Relaxed structures: amorphous SiO2/HfO2 with an oxide layer of 75% Cs and 25% Al

Each slab has the added oxide between SiO2 below and HfO2 above. Learned potentials melted, quenched and relaxed it. DFT then relaxed only its middle, for up to 12 steps.

A slab (Al2Cs6Hf24O102Si24), relaxed in r2SCAN:
158
Lattice="10.5 0 0 0 10.5 0 0 0 30" pbc="T T F"
O 5.676 0.878 5.15
O 5.989 3.707 5.282
O 4.788 8.552 5.366
O 7.83 5.786 5.557
O 5.156 6.067 5.912
Si 5.959 2.256 6.032
O -0.001 6.681 6.005
O 2.629 6.923 6.044
Si 5.198 10.013 5.969
Si 6.423 5.077 6.058
Si 4.192 7.309 6.272
O 2.158 2.069 6.426
O 1.403 4.589 6.421
Si 8.938 6.659 6.412
O 8.448 8.192 6.405
O 8.978 0.225 6.64
O 3.774 10.405 6.638
O 7.445 2.252 6.655
Si 1.363 6.176 6.745
O 10.113 2.678 6.948
O 6.44 9.789 6.99
O 4.737 2.256 7.132
Si 1.163 3.161 7.108
Si 3.377 1.341 7.222
Si 8.029 9.513 7.198
Si 8.837 1.728 7.253
O 6.666 4.734 7.652
O 8.926 6.031 7.923
O 4.245 7.67 7.869
O 1.363 6.406 8.372
O 6.693 7.176 8.493
Si 7.486 5.762 8.606
O 2.813 1.052 8.719
O 1.645 3.34 8.664
O 0.077 8.63 8.795
O 8.263 9.516 8.808
O 8.643 1.626 8.86
Si 5.213 7.354 9.11
Si 1.212 7.616 9.456
Si 2.342 2.285 9.677
Si 8.344 0.358 9.839
O 4.878 5.981 9.951
O 2.603 8.163 10.009
O 7.726 5.232 10.104
Si 9.581 8.536 10.15
O 5.112 8.563 10.18
O 3.667 2.908 10.384
O 7.069 0.805 10.687
O 8.273 7.717 10.745
O 0.245 7.488 10.806
O 9.463 10.081 10.779
O 1.276 1.996 10.867
Si 3.751 8.615 11.133
Si 7.906 6.253 11.359
Si 4.902 6.025 11.586
Si 4.116 3.023 11.929
O 3.422 9.861 11.987
O 6.444 6.303 12.104
O 3.939 7.218 12.09
O 4.461 4.602 12.237
Si 6.788 1.171 12.266
O 5.423 2.164 12.312
Si 1.227 2.67 12.348
O 0.691 4.202 12.363
O 8.951 5.717 12.433
O 8.036 2.194 12.706
O 2.801 2.668 12.869
Cs 1.024 9.229 13.213
O 6.696 10.44 13.204
O 0.186 1.804 13.262
Si 10.16 5.063 13.33
Si 9.199 2.263 13.852
O 9.37 3.865 14.191
O 0.302 6.106 14.306
Cs 6.459 4.298 14.605
Cs 8.151 8.558 14.564
Cs 4.624 0.312 14.977
O 8.786 1.455 15.154
Cs 2.815 5.431 15.679
O 1.813 0.042 15.835
O 7.154 10.156 16.683
O 10.416 8.54 16.814
Al 1.533 9.117 16.793
Cs 9.454 5.566 16.939
O 2.978 2.851 17.004
Hf 8.166 1.413 17.12
O 6.987 3.036 17.052
O 2.877 8.068 17.111
Hf 1.65 1.48 17.186
O 10.33 2.244 17.336
O 1.548 10.018 18.413
O 4.703 4.688 18.47
O 8.119 7.88 18.494
Hf 6.764 9.357 18.47
O 4.772 10.065 18.539
O 1.575 4.52 18.627
O 8.878 0.033 18.653
Hf 9.873 8.661 18.742
O 6.7 1.096 18.75
Al 3.206 3.551 18.755
Hf 3.539 8.554 18.923
Hf 6.317 3.251 19.022
O 5.352 7.611 19.004
O 8.495 2.857 19.127
O 1.837 2.049 19.223
Hf 10.487 3.166 19.308
O 0.515 7.151 19.259
O 4.434 2.364 19.381
Hf 4.898 5.866 20.116
Hf 1.514 5.799 20.237
O 3.141 7.093 20.244
Hf 1.329 0.381 20.319
Hf 5.109 0.735 20.254
Hf 8.247 1.102 20.367
O 6.507 4.72 20.441
O 10.255 1.697 20.617
O 3.252 4.524 20.611
O 10.351 9.572 20.642
O 6.79 9.887 20.584
O 3.233 10.01 20.621
O 10.401 4.571 20.687
O 6.59 2.106 20.882
O 1.481 0.477 22.34
O 4.98 0.481 22.34
O 8.473 0.482 22.341
O 1.482 5.727 22.339
O 4.979 5.73 22.339
O 8.473 5.731 22.34
O 1.485 3.201 22.531
O 4.985 3.204 22.537
O 8.485 3.205 22.537
O 1.486 8.452 22.532
O 4.986 8.454 22.537
O 8.484 8.456 22.537
Hf 3.235 4.319 22.823
Hf 6.734 4.321 22.826
Hf 10.235 4.318 22.823
Hf 3.236 9.568 22.825
Hf 6.734 9.571 22.828
Hf 10.236 9.568 22.824
Hf 1.485 1.732 23.923
Hf 4.985 1.733 23.926
Hf 8.484 1.735 23.926
Hf 1.486 6.981 23.922
Hf 4.985 6.981 23.925
Hf 8.484 6.984 23.925
O 3.235 0.438 24.296
O 6.73 0.442 24.3
O 10.232 0.439 24.293
O 10.237 2.88 24.35
O 3.235 5.688 24.295
O 6.73 5.691 24.298
O 10.232 5.689 24.291
O 10.237 8.129 24.349
O 3.233 2.88 24.35
O 6.736 2.883 24.352
O 3.234 8.13 24.351
O 6.736 8.133 24.352

A slab (Al2Cs6Hf24O102Si24), relaxed in r2SCAN:
158
Lattice="10.5 0 0 0 10.5 0 0 0 30" pbc="T T F"
O 1.223 1.496 5.313
O 0.797 4.043 5.306
O 8.543 4.627 5.282
O 10.306 6.548 5.304
O 5.775 4.204 5.543
O 3.434 2.932 5.597
O 0.224 9.252 5.642
Si 10.056 5 5.786
Si 1.808 2.898 5.922
Si 1.114 0.074 6.094
Si 7.151 4.893 6.106
O 6.842 6.506 6.138
O 2.092 7.518 6.134
O 2.669 10.062 6.148
Si 0.482 7.724 6.186
O 4.549 8.046 6.444
Si 4.738 3.371 6.5
Si 3.081 8.616 6.782
Si 5.918 7.465 7.075
O 5.706 2.26 7.27
O 10.038 4.964 7.418
O 0.391 0.531 7.463
O 8.363 1.619 7.648
O 1.788 3.089 7.56
O 7.397 4.171 7.553
O 6.677 8.809 7.557
O 4.088 4.281 7.696
O 0.072 7.45 7.762
Si 7.131 2.637 8.037
Si 9.507 0.617 8.27
O 2.691 8.867 8.347
Si 2.647 4.184 8.432
O 1.87 5.605 8.422
Si 0.286 5.98 8.442
O 5.611 6.534 8.367
O 8.942 9.605 8.375
Si 7.537 9.067 8.903
O 7.323 2.564 9.661
O 9.675 1.045 9.802
Si 5.93 7.146 9.83
O 7.48 7.712 9.776
Si 3.468 9.142 9.757
O 6.825 10.232 9.824
O 10.047 5.969 9.901
O 4.748 8.199 9.873
O 2.824 3.736 9.98
O 4.149 0.049 10.135
O 9.718 3.453 10.305
Si 8.705 2.165 10.554
O 3.265 6.154 10.948
Si 5.643 0.095 10.97
Si 9.415 4.867 10.95
O 2.469 8.674 10.981
Si 3.387 4.566 11.249
O 5.875 6.375 11.202
O 7.819 4.84 11.321
O 4.921 4.101 11.515
O 5.601 1.378 11.838
Si 6.279 4.969 11.844
Si 2.886 7.406 11.914
Cs 9.308 9.363 11.944
O 8.551 1.726 12.042
O 5.885 9.278 11.99
O 10.219 5.086 12.351
O 2.349 4.379 12.526
O 1.55 6.94 12.724
O 4.013 7.727 13.017
Si 1.146 5.388 13.054
Cs 3.104 1.356 13.355
Si 5.35 8.658 13.395
O 6.287 4.999 13.454
O 6.548 7.605 13.907
Cs 6.938 1.91 14.267
O 4.974 9.697 14.513
O 0.927 5.3 14.638
Si 6.73 6.122 14.557
O 8.27 5.786 14.929
Hf 9.808 4.75 15.664
O 5.799 5.967 15.864
O 9.756 2.834 15.967
O 2.075 2.919 16.281
Cs 2.807 7.153 16.336
O 1.03 0.385 16.838
Al 0.628 2.122 16.804
O 5.114 3.183 16.755
Cs 8.96 8.523 16.912
Cs 5.195 10.315 17.18
Al 3.446 3.043 17.297
O 9.848 5.516 17.386
Hf 5.697 4.947 17.569
O 3.572 4.643 18.065
O 7.46 6.433 18.4
O 3.283 1.705 18.559
O 0.455 2.171 18.638
O 7.179 3.911 18.597
Hf 1.535 0.246 18.714
O 4.979 6.47 18.796
O 2.942 9.316 18.845
O 10.469 9.583 19.127
O 7.033 1.001 19.202
Hf 8.88 5.086 19.195
O 0.224 4.857 19.844
Hf 3.707 5.241 19.998
Hf 6.643 7.073 20.108
Hf 6.908 2.702 20.175
O 5.034 3.55 20.222
O 8.107 8.615 20.186
Hf 0.377 3.039 20.442
O 8.803 3.263 20.44
O 5.406 8.808 20.394
Hf 3.563 2.121 20.507
O 2.413 6.658 20.481
O 2.395 3.742 20.576
Hf 3.226 8.424 20.604
Hf 6.898 10.158 20.625
O 1.704 1.237 20.865
O 8.322 6.073 20.894
Hf 10.045 9.218 20.942
O 5.278 1.029 21.076
O 8.809 0.376 21.16
O 5.194 6.1 21.154
O 1.555 9.176 21.24
O 3.448 2.346 22.66
O 6.953 2.347 22.66
O 10.442 2.35 22.665
O 3.458 7.601 22.665
O 6.952 7.599 22.669
O 10.451 7.602 22.674
O 3.452 5.073 22.851
O 6.951 5.072 22.86
O 10.449 5.076 22.863
O 3.448 10.321 22.859
O 6.951 10.319 22.861
O 10.447 10.321 22.866
Hf 1.698 0.938 23.148
Hf 5.2 0.935 23.142
Hf 8.698 0.939 23.149
Hf 1.702 6.192 23.149
Hf 5.202 6.19 23.148
Hf 8.699 6.191 23.155
Hf 3.45 3.603 24.242
Hf 6.949 3.599 24.246
Hf 10.448 3.603 24.25
Hf 3.451 8.852 24.252
Hf 6.949 8.851 24.256
Hf 10.449 8.855 24.259
O 1.697 2.311 24.616
O 5.2 2.307 24.612
O 8.695 2.308 24.623
O 1.708 7.56 24.624
O 5.201 7.557 24.625
O 8.699 7.559 24.631
O 5.197 4.749 24.672
O 1.703 4.752 24.672
O 8.697 4.75 24.68
O 1.699 10.003 24.68
O 5.199 10.001 24.675
O 8.697 10.002 24.684

A slab (Al2Cs6Hf24O102Si24), relaxed in r2SCAN:
158
Lattice="10.5 0 0 0 10.5 0 0 0 30" pbc="T T F"
O 5.078 5.465 5.342
O 4.267 8.167 5.288
O 4.216 2.88 5.416
O 3.462 0.288 5.531
O 9.48 2.924 5.728
O 1.594 2.156 5.81
O 6.843 3.628 5.78
O 1.657 8.867 5.927
Si 5.261 3.991 6.042
Si 5.203 6.975 5.967
Si 3.259 9.254 6.038
Si 3.172 1.799 6.087
O 6.788 7.422 6.07
O 10.28 0.239 6.163
O 8.656 5.58 6.251
O 9.494 8.159 6.299
Si 0.085 1.847 6.359
Si 8.335 3.964 6.355
Si 8.275 7.118 6.731
Si 0.212 9.227 6.651
O 4.516 6.729 7.407
O 3.715 9.208 7.609
O 3.427 1.845 7.698
O 4.916 3.97 7.654
O 8.313 3.641 7.936
O 0.013 2.103 7.961
O 0.502 9.185 8.269
O 8.092 7.309 8.351
Si 3.869 7.798 8.406
Si 4.4 2.756 8.627
Si 9.313 2.744 8.829
O 2.362 7.375 8.834
O 5.733 1.923 9.022
O 10.386 6.767 9.212
Si 0.966 7.97 9.341
O 8.394 1.538 9.387
Si 8.856 6.933 9.719
O 4.756 8.23 9.664
O 3.42 3.188 9.843
Cs 1.695 0.733 9.858
O 10.103 3.642 9.91
Si 6.911 1.43 10.056
O 8.251 5.652 10.524
O 6.723 10.382 10.515
O 8.888 8.132 10.808
O 1.182 8.568 10.803
O 1.328 5.567 11.109
Si 0.469 4.169 11.193
Si 4.521 8.128 11.254
O 7.076 2.282 11.423
O 3.835 6.69 11.428
O 1.536 3.018 11.525
Si 3.29 3.223 11.568
O 4.926 3.664 11.598
O 5.996 8.232 11.91
O 3.76 9.437 11.897
Si 6.701 9.696 11.989
O 3.485 1.618 12.057
Si 8.405 5.298 12.125
Si 2.558 5.969 12.162
O 9.786 4.44 12.314
Si 6.196 3.236 12.405
Si 8.977 8.142 12.454
Al 1.363 8.596 12.564
O 3.02 4.519 12.696
O 7.181 4.474 12.759
O 8.069 9.437 12.784
Si 3.275 0.235 12.866
O 8.417 6.693 12.944
O 5.969 0.19 12.978
O 1.78 10.224 13.138
O 2.104 7.115 13.188
O 10.3 8.444 13.234
O 5.816 2.546 13.828
O 3.975 0.516 14.329
Si 5.55 1 14.309
Cs 9.363 1.477 14.342
Cs 5.27 7.611 15.409
O 6.416 0.749 15.604
Cs 1.543 4.684 16.061
Cs 6.643 4.149 16.279
Cs 1.569 9.766 16.405
O 9.307 2.565 16.772
O 4.012 5.781 16.864
O 4.71 9.738 17.137
Al 6.13 0.229 17.288
O 7.573 10.438 18.281
O 5.56 1.392 18.444
O 0.028 4.45 18.598
O 10.418 7.711 18.635
O 2.626 7.785 18.625
O 10.286 0.576 18.665
Hf 9.397 2.689 18.668
O 2.705 4.044 18.733
O 5.228 4.096 18.737
O 5.17 7.614 18.73
O 2.822 0.716 18.795
O 8.003 4.349 18.753
Hf 4.037 5.866 18.784
O 7.935 7.608 18.778
Hf 3.963 9.277 18.97
Hf 9.216 9.363 19.12
Hf 4.007 2.493 19.243
Hf 9.266 6.009 19.209
Hf 1.3 0.69 20.221
Hf 6.653 0.762 20.215
O 0.302 2.495 20.236
Hf 1.373 4.253 20.242
Hf 1.379 7.707 20.241
Hf 6.528 7.659 20.234
Hf 6.599 4.182 20.255
O 5.468 9.567 20.294
O 8.024 2.305 20.4
O 5.511 5.89 20.442
O 0.207 9.424 20.531
O 0.192 5.998 20.603
O 2.726 5.966 20.601
O 5.435 2.419 20.704
O 2.721 9.407 20.699
O 7.996 9.518 20.716
O 2.714 2.448 20.783
O 7.99 5.949 20.767
O 1.591 0.698 22.367
O 6.841 0.695 22.368
O 1.591 4.196 22.369
O 6.838 4.197 22.369
O 1.591 7.697 22.366
O 6.841 7.693 22.366
O 4.119 0.697 22.568
O 9.371 0.694 22.567
O 4.119 4.2 22.567
O 9.369 4.191 22.568
O 4.12 7.697 22.565
O 9.369 7.694 22.565
Hf 3.008 2.448 22.852
Hf 8.258 2.443 22.853
Hf 3.007 5.949 22.852
Hf 8.258 5.944 22.852
Hf 3.008 9.446 22.852
Hf 8.259 9.445 22.852
Hf 0.347 0.692 23.955
Hf 5.594 0.695 23.954
Hf 0.345 4.192 23.955
Hf 5.593 4.197 23.956
Hf 0.344 7.693 23.953
Hf 5.596 7.695 23.954
O 1.642 2.444 24.325
O 6.889 2.445 24.324
O 1.642 5.947 24.326
O 6.893 5.948 24.326
O 1.642 9.445 24.325
O 6.891 9.448 24.324
O 4.448 2.449 24.38
O 9.701 2.442 24.38
O 4.451 5.949 24.379
O 9.702 5.943 24.377
O 4.45 9.445 24.379
O 9.701 9.443 24.379

A slab (Al2Cs6Hf24O102Si24), relaxed in r2SCAN:
158
Lattice="10.5 0 0 0 10.5 0 0 0 30" pbc="T T F"
O 6.141 0.869 5.201
O 4.824 8.987 5.322
O 6.362 3.542 5.427
O 5.346 5.989 5.379
O 8.602 1.873 5.487
O 3.577 0.885 5.821
Si 7.016 2.098 5.827
Si 4.957 0.007 5.929
O 0.947 1.643 5.961
O 10.083 3.88 5.95
O 9.335 6.486 6.011
Si 5.143 7.518 5.989
O 1.465 5.712 6.055
Si 9.977 2.309 6.296
Si 5.979 4.816 6.357
Si 10.425 5.354 6.507
O 6.708 7.78 6.469
Si 2.174 0.802 6.641
O 1.809 9.721 6.613
Si 7.979 6.825 6.887
O 3.753 7.246 6.852
O 7.331 5.355 7.076
Si 2.366 6.455 7.206
O 6.782 2.084 7.44
O 5.356 10.391 7.526
O 5.014 4.557 7.637
O 9.706 1.882 7.843
O 1.222 7.476 7.751
Si 1.21 9.049 7.961
O 10.347 5.186 8.122
O 2.41 1.189 8.238
O 8.545 7.534 8.207
O 10.334 9.829 8.236
Si 6.513 0.741 8.297
O 2.702 5.34 8.333
O 7.905 10.429 8.316
Si 9.359 0.531 8.677
Si 4.13 4.897 8.954
O 2.058 9.413 9.317
Si 2.562 0.414 9.647
Si 0.221 5.341 9.707
Si 8.184 6.942 9.724
O 6.226 1.195 9.799
O 4.134 3.531 9.831
O 4.425 6.151 9.939
O 6.876 5.984 10.018
O 9.442 0.953 10.238
O 0.706 3.85 10.185
O 9.27 5.884 10.27
O 3.979 0.135 10.373
O 1.184 6.459 10.351
O 7.82 8.302 10.564
O 1.796 1.403 10.659
Si 5.342 0.688 11.024
Si 5.61 6.05 11.023
Si 1.326 2.847 11.289
Si 4.269 3.395 11.443
O 6 9.939 11.826
Si 9.439 1.199 11.872
O 4.976 2.005 11.925
O 5.219 4.686 11.906
Si 6.902 8.584 11.873
O 2.742 3.37 12.02
Si 1.122 6.733 12.016
O 5.884 7.288 12.049
O 0.15 2.32 12.275
O 10.231 7.663 12.317
O 2.408 7.541 12.463
O 10.011 10.28 12.489
O 8.114 1.674 12.554
O 0.858 5.322 12.72
O 7.914 8.693 13.126
Si 9.581 8.858 13.146
Cs 8.776 4.613 13.194
Cs 2.558 9.991 13.401
Cs 3.216 5.627 14.226
O 9.924 8.957 14.707
Cs 7.744 0.532 15.303
O 1.867 8.139 15.896
Cs 1.472 2.635 16.064
Al 0.236 8.678 16.212
O 10.096 4.545 16.781
Cs 6.534 5.579 16.865
O 3.406 5.838 17.11
O 9.934 7.49 17.233
O 0.205 10.191 17.187
Hf 3.026 7.776 17.401
O 3.679 9.704 17.514
O 7.593 9.285 17.887
Hf 10.471 5.537 18.257
Al 8.815 8.163 18.467
O 1.692 7.027 18.752
O 4.651 7.189 18.832
O 5.23 1.484 18.894
O 1.744 1.591 18.855
O 5.041 4.252 18.913
O 8.513 6.43 18.892
O 1.625 4.405 19.047
Hf 0.149 0.172 19.068
Hf 3.49 0.336 19.102
O 8.676 1.013 19.082
Hf 3.472 5.418 19.199
Hf 6.769 10.42 19.364
O 10.021 8.835 19.649
O 9.598 4.067 19.777
O 1.894 9.681 19.901
O 4.819 9.736 20.082
Hf 5.215 2.939 20.405
O 7.103 8.849 20.414
Hf 8.616 2.417 20.518
Hf 1.793 2.869 20.483
Hf 1.299 7.878 20.548
O 7.15 3.863 20.554
Hf 8.402 5.546 20.628
Hf 5.327 7.885 20.57
O 3.439 4.029 20.807
O 3.358 1.549 20.934
O 10.497 1.589 20.943
O 6.853 1.36 20.989
O 10.333 6.465 21.018
O 3.223 6.868 20.956
O 6.674 6.405 21.09
O 1.583 2.67 22.672
O 5.077 2.672 22.671
O 8.585 2.669 22.669
O 1.582 7.919 22.667
O 5.077 7.922 22.667
O 8.585 7.92 22.665
O 1.586 0.143 22.862
O 5.085 0.147 22.861
O 8.586 0.145 22.863
O 1.588 5.392 22.863
O 5.085 5.396 22.862
O 8.587 5.394 22.857
Hf 6.837 6.511 23.148
Hf 3.335 1.264 23.155
Hf 6.836 1.262 23.153
Hf 10.337 1.261 23.155
Hf 3.335 6.513 23.154
Hf 10.338 6.511 23.15
Hf 8.587 3.928 24.25
Hf 1.586 3.926 24.256
Hf 5.085 3.929 24.254
Hf 1.585 9.175 24.252
Hf 5.084 9.178 24.252
Hf 8.586 9.174 24.25
O 3.334 2.636 24.627
O 6.834 2.637 24.621
O 10.336 2.634 24.625
O 3.333 7.886 24.623
O 6.835 7.885 24.616
O 10.335 7.883 24.62
O 3.338 5.079 24.683
O 6.838 5.077 24.677
O 10.335 5.077 24.679
O 3.336 10.328 24.681
O 6.835 10.326 24.68
O 10.336 10.324 24.682

A slab (Al2Cs6Hf24O102Si24), relaxed in r2SCAN:
158
Lattice="10.5 0 0 0 10.5 0 0 0 30" pbc="T T F"
O 1.266 4.502 5.223
O 0.423 7.21 5.331
O 9.204 5.132 5.4
O 2.024 1.841 5.548
O 6.231 4.824 5.588
O 1.295 9.807 5.616
O 7.524 7.031 5.656
O 6.347 9.361 5.738
Si 0.225 5.643 5.787
O 9.134 9.117 5.771
O 3.734 3.728 5.932
Si 7.704 5.474 5.994
Si 2.143 3.384 6.052
Si 0.193 8.676 6.056
O 3.873 10.435 6.14
Si 7.675 8.526 6.218
Si 2.305 0.413 6.282
Si 4.957 4.532 6.616
Si 5.14 9.681 6.813
O 4.251 5.845 7.255
O 0.579 5.734 7.381
O 7.866 5.01 7.543
O 1.551 3.405 7.594
O 4.654 8.32 7.552
O 0.396 8.59 7.648
O 5.615 3.677 7.833
O 7.579 8.41 7.843
O 2.048 0.667 7.865
O 5.914 10.472 8.015
O 7.849 2.363 8.282
Si 4.088 7.032 8.342
Si 7.139 3.821 8.362
Si 1.022 4.642 8.506
O 2.556 7.418 8.692
Si 7.001 9.549 8.838
Si 1.189 8.236 8.996
O 8.236 0.015 9.271
Si 2.32 0.441 9.447
O 10.201 4.699 9.492
O 2.196 4.877 9.629
Si 7.792 1.504 9.655
O 4.85 6.588 9.684
O 3.912 0.297 9.764
O 0.098 7.385 9.841
O 1.559 9.553 9.844
O 7.144 4.266 9.904
O 6.396 8.927 10.174
O 6.292 1.585 10.274
O 1.746 1.632 10.36
Si 10.129 5.998 10.51
O 8.838 2.029 10.797
Si 4.893 0.984 10.881
O 8.628 6.108 11.082
Si 2.112 4.977 11.276
Si 7.434 5.037 11.271
Si 4.785 6.507 11.305
O 4.036 2.18 11.541
O 0.736 5.762 11.677
O 6.049 5.612 11.822
O 3.416 5.786 11.777
Si 6.145 9.027 11.823
Si 2.39 2.018 11.857
O 4.896 7.934 12.007
O 5.347 10.458 12.028
O 1.983 3.592 12.053
Si 8.598 2.476 12.31
O 7.94 3.927 12.375
O 7.373 8.821 12.739
Cs 10.218 9.486 12.84
O 2.01 1.065 13.017
O 8.827 1.605 13.53
Cs 5.298 3.309 14.156
Cs 5.116 8.046 15.345
O 5.385 5.425 16.023
Cs 2.389 0.799 16.154
O 8.99 5.84 16.246
Cs 8.179 0.833 16.371
Cs 1.749 5.538 16.413
O 10.128 3.348 16.939
O 7.22 8.575 16.991
Hf 8.906 7.607 17.071
O 0.119 8.54 17.058
O 4.187 3.399 17.181
O 7.084 3.663 17.153
Si 5.52 4.38 17.193
Al 8.775 4.402 17.19
O 0.143 0.795 17.905
Al 0.234 9.63 18.5
Hf 0.15 2.609 18.736
O 5.58 4.678 18.814
O 2.416 6.929 18.81
O 8.358 6.946 18.806
O 2.073 9.64 18.792
O 2.175 1.839 18.904
O 8.842 9.526 18.875
O 5.231 9.789 18.855
O 8.963 4.41 19.036
O 5.324 7.277 19.025
O 8.632 1.87 19.065
O 5.424 2.083 19.143
Hf 6.949 8.594 19.137
O 1.563 4.242 19.215
Hf 3.603 3.182 19.257
Hf 3.627 8.485 19.396
Hf 7.139 3.181 19.496
Hf 1.971 5.851 20.371
O 0.202 9.894 20.422
Hf 8.905 0.429 20.482
Hf 1.919 0.52 20.483
Hf 5.34 0.583 20.523
Hf 5.383 5.904 20.514
Hf 8.723 5.916 20.485
O 3.729 4.678 20.607
O 7.073 9.943 20.662
O 0.143 1.923 20.846
O 0.101 6.588 20.831
O 7.082 4.665 20.851
O 7.128 7.236 20.942
O 3.618 9.896 20.867
O 3.633 1.944 20.975
O 3.647 7.187 21.02
O 7.098 1.91 21.058
O 1.871 0.732 22.627
O 5.378 0.729 22.633
O 8.868 0.732 22.631
O 1.877 5.987 22.628
O 5.38 5.978 22.631
O 8.876 5.982 22.628
O 1.877 3.257 22.829
O 5.377 3.253 22.836
O 8.875 3.257 22.831
O 1.875 8.509 22.813
O 5.374 8.503 22.821
O 8.872 8.506 22.817
Hf 0.124 2.143 23.117
Hf 3.625 2.143 23.123
Hf 7.126 2.14 23.124
Hf 0.123 7.392 23.106
Hf 3.622 7.39 23.111
Hf 7.124 7.387 23.111
Hf 1.877 4.728 24.213
Hf 5.378 4.725 24.218
Hf 8.878 4.728 24.215
Hf 1.873 9.973 24.207
Hf 5.375 9.97 24.211
Hf 8.873 9.971 24.21
O 0.12 0.762 24.582
O 3.619 0.761 24.585
O 7.122 0.759 24.591
O 0.128 3.576 24.644
O 3.626 3.576 24.65
O 0.126 6.017 24.579
O 3.624 6.016 24.583
O 7.129 6.015 24.586
O 0.124 8.821 24.633
O 3.621 8.821 24.637
O 7.123 8.819 24.638
O 7.128 3.574 24.652

A slab (Al2Cs6Hf24O102Si24), relaxed in r2SCAN:
158
Lattice="10.5 0 0 0 10.5 0 0 0 30" pbc="T T F"
O 4.432 2.27 5.186
O 1.666 3.479 5.302
O 6.175 0.134 5.471
O 9.395 3.806 5.53
O 7.003 2.709 5.603
Si 5.783 1.675 5.913
Si 3.135 2.977 5.919
O 8.606 9.774 5.854
O 7.207 5.324 6.146
O 6.801 7.912 6.128
O 0.163 8.031 6.177
Si 0.353 3.848 6.254
Si 7.929 3.869 6.256
Si 7.053 9.508 6.297
O 0.58 0.2 6.411
O 3.737 4.37 6.484
O 2.503 6.864 6.63
Si 10.016 9.482 6.594
O 2.725 1.775 6.924
O 0.433 5.36 6.871
Si 6.63 6.561 7.032
Si 0.928 6.899 7.083
Si 3.577 5.791 7.229
O 5.041 6.431 7.321
Si 1.262 1.297 7.414
O 0.365 2.667 7.401
O 5.627 1.62 7.547
O 8.175 3.65 7.843
O 6.676 9.743 7.87
O 9.646 9.429 8.162
O 7.392 6.573 8.477
Si 6.426 0.661 8.605
O 0.65 7.372 8.639
O 2.892 5.455 8.661
O 1.536 0.612 8.842
O 7.923 1.244 8.867
Si 8.144 2.828 9.211
Si 10.19 8.474 9.361
O 3.486 9.53 9.497
Si 7.32 7.319 9.913
O 5.988 8.256 9.868
O 5.733 0.464 10.021
O 9.46 3.325 9.996
Si 2.091 10.186 10.003
Si 3.135 4.73 10.121
O 8.856 7.902 10.133
O 2.5 3.227 10.195
O 6.928 3.121 10.271
O 4.728 4.81 10.444
O 0.78 9.226 10.364
Si 4.581 8.798 10.473
O 3.652 7.524 10.811
O 6.956 6.237 11.089
O 2.537 0.655 11.24
Si 2.037 2.191 11.427
O 0.419 1.909 11.489
O 2.463 5.467 11.523
Si 6.227 0.102 11.582
Si 9.835 3.122 11.56
Si 5.694 5.359 11.646
Si 6.937 2.831 11.886
O 4.944 9.574 11.874
O 7.604 9.946 11.875
Si 3.3 6.802 12.194
O 6.035 1.566 12.323
O 8.487 2.629 12.342
O 0.017 4.357 12.291
O 6.311 4.167 12.542
O 4.751 6.203 12.678
O 2.438 2.926 12.784
Al 1.617 4.472 12.98
O 2.497 7.668 13.237
Cs 10.139 9.923 13.178
Cs 7.017 7.826 14.123
O 1.859 5.338 14.38
Al 2.289 6.927 14.887
Cs 4.214 10.478 14.989
O 3.851 7.276 15.643
O 1.239 7.696 16.037
O 6.967 9.943 16.162
O 4.456 4.845 16.577
Si 4.768 6.425 16.742
O 6.245 7.078 16.763
Cs 6.684 2.51 17.269
Cs 9.436 5.656 17.256
O 2.679 9.918 17.381
Cs 10.153 10.457 17.479
Hf 2.353 7.908 17.711
Hf 6.749 8.925 17.747
O 4.001 6.756 18.154
O 8.539 8.159 18.318
Hf 3.325 4.542 18.398
O 1.656 5.888 18.418
O 2.461 2.657 18.517
O 5.048 9.391 18.688
Hf 3.182 0.577 18.941
O 5.072 4.064 19.109
O 1.211 8.37 19.217
O 7.422 10.303 19.329
O 4.977 1.365 19.404
O 8.448 2.7 19.598
O 1.379 0.684 19.823
O 8.324 6.005 19.952
Hf 8.589 8.022 20.295
O 2.755 4.513 20.399
Hf 1.451 2.736 20.519
Hf 1.413 6.075 20.491
Hf 8.516 0.943 20.631
O 0.153 4.389 20.584
O 3.41 9.899 20.61
Hf 5.54 10.023 20.577
Hf 5.111 2.982 20.723
O 9.773 9.737 20.66
Hf 8.517 4.331 20.878
O 6.741 8.411 21.047
Hf 1.412 9.304 20.977
O 10.35 7.281 21.227
O 2.698 7.404 21.21
O 6.588 1.358 21.273
O 10.208 1.93 21.308
O 3.229 2.128 21.259
O 6.665 3.979 21.392
O 1.436 0.45 22.84
O 8.444 0.45 22.84
O 4.937 0.454 22.84
O 1.435 5.7 22.841
O 4.934 5.702 22.839
O 8.443 5.701 22.84
O 1.435 2.978 23.036
O 4.932 2.981 23.033
O 8.433 2.978 23.038
O 1.432 8.228 23.04
O 4.932 8.23 23.036
O 8.429 8.227 23.038
Hf 3.183 1.867 23.323
Hf 6.682 1.868 23.325
Hf 10.184 1.865 23.323
Hf 3.181 7.117 23.325
Hf 6.68 7.117 23.326
Hf 10.181 7.115 23.326
Hf 1.435 4.452 24.425
Hf 4.933 4.452 24.424
Hf 8.436 4.452 24.425
Hf 1.433 9.702 24.425
Hf 4.933 9.703 24.425
Hf 8.433 9.701 24.425
O 3.182 0.497 24.796
O 6.684 0.497 24.795
O 10.185 0.495 24.798
O 3.185 3.306 24.85
O 6.681 3.307 24.849
O 10.184 3.305 24.847
O 3.183 5.748 24.798
O 6.684 5.746 24.795
O 10.185 5.746 24.8
O 10.18 8.555 24.85
O 3.183 8.557 24.851
O 6.678 8.556 24.853
